Relaxed surfaces of PbBrVO3 (Pca21)

Miller indices refer to the conventional cell with roughly a = 5.8 Å, b = 13.0 Å, c = 5.2 Å. A slab's termination, or an adsorbate's site, needn't be the most stable one. Unless it was free, the lattice is the bulk crystal's, which may come from another functional.

A (010) slab (4 Br, 12 O, 4 Pb and 4 V atoms), relaxed in r2SCAN+rVV10:
24
Lattice="5.121 0 0 0 5.7322 0 0 0 25.1929" pbc="T T F"
Br 1.279 0.052 7.262
Br 3.839 2.814 7.262
Pb 1.333 2.871 8.879
Pb 3.893 5.727 8.879
O 4.535 3.71 10.402
O 1.975 4.889 10.402
O 0.168 1.116 10.51
O 2.729 1.75 10.51
V 1.55 0.357 11.428
V 4.11 2.509 11.428
O 3.182 0.444 12.539
O 0.621 2.422 12.539
O 3.182 3.311 12.654
O 0.621 5.288 12.654
V 1.55 3.223 13.765
V 4.11 5.375 13.765
O 0.168 3.982 14.683
O 2.729 4.616 14.683
O 4.535 0.844 14.791
O 1.975 2.022 14.791
Pb 1.333 0.005 16.314
Pb 3.893 2.861 16.314
Br 1.279 2.918 17.931
Br 3.839 5.68 17.931

A (010) slab (8 Br, 24 O, 8 Pb and 8 V atoms), relaxed in r2SCAN+rVV10 with the first 28 atoms held:
48
Lattice="5.121 0 0 0 5.7322 0 0 0 38.5872" pbc="T T F"
O 3.181 0.444 12.539
O 0.621 2.422 12.539
O 3.181 3.311 12.654
O 0.621 5.288 12.654
V 1.549 3.223 13.764
V 4.109 5.375 13.764
O 0.168 3.982 14.683
O 2.728 4.616 14.683
O 4.535 0.844 14.79
O 1.974 2.022 14.79
Pb 1.333 0.007 16.313
Pb 3.893 2.859 16.313
Br 1.281 2.921 17.913
Br 3.841 5.677 17.913
Br 1.281 0.055 20.674
Br 3.841 2.811 20.674
Pb 1.333 2.873 22.275
Pb 3.893 5.725 22.275
O 4.535 3.71 23.797
O 1.974 4.888 23.797
O 0.168 1.116 23.904
O 2.728 1.75 23.904
V 1.549 0.357 24.823
V 4.109 2.509 24.823
O 3.181 0.444 25.933
O 0.621 2.422 25.933
O 3.181 3.311 26.048
O 0.621 5.288 26.048
Br 1.279 0.052 7.262
Br 3.839 2.814 7.262
Pb 1.333 2.871 8.879
Pb 3.893 5.727 8.879
O 4.535 3.71 10.402
O 1.975 4.889 10.402
O 0.168 1.116 10.51
O 2.729 1.75 10.51
V 1.55 0.357 11.428
V 4.11 2.509 11.428
V 1.55 3.223 27.159
V 4.11 5.375 27.159
O 0.168 3.982 28.077
O 2.729 4.616 28.077
O 4.535 0.844 28.185
O 1.975 2.022 28.185
Pb 1.333 0.005 29.709
Pb 3.893 2.861 29.709
Br 1.279 2.918 31.325
Br 3.839 5.68 31.325
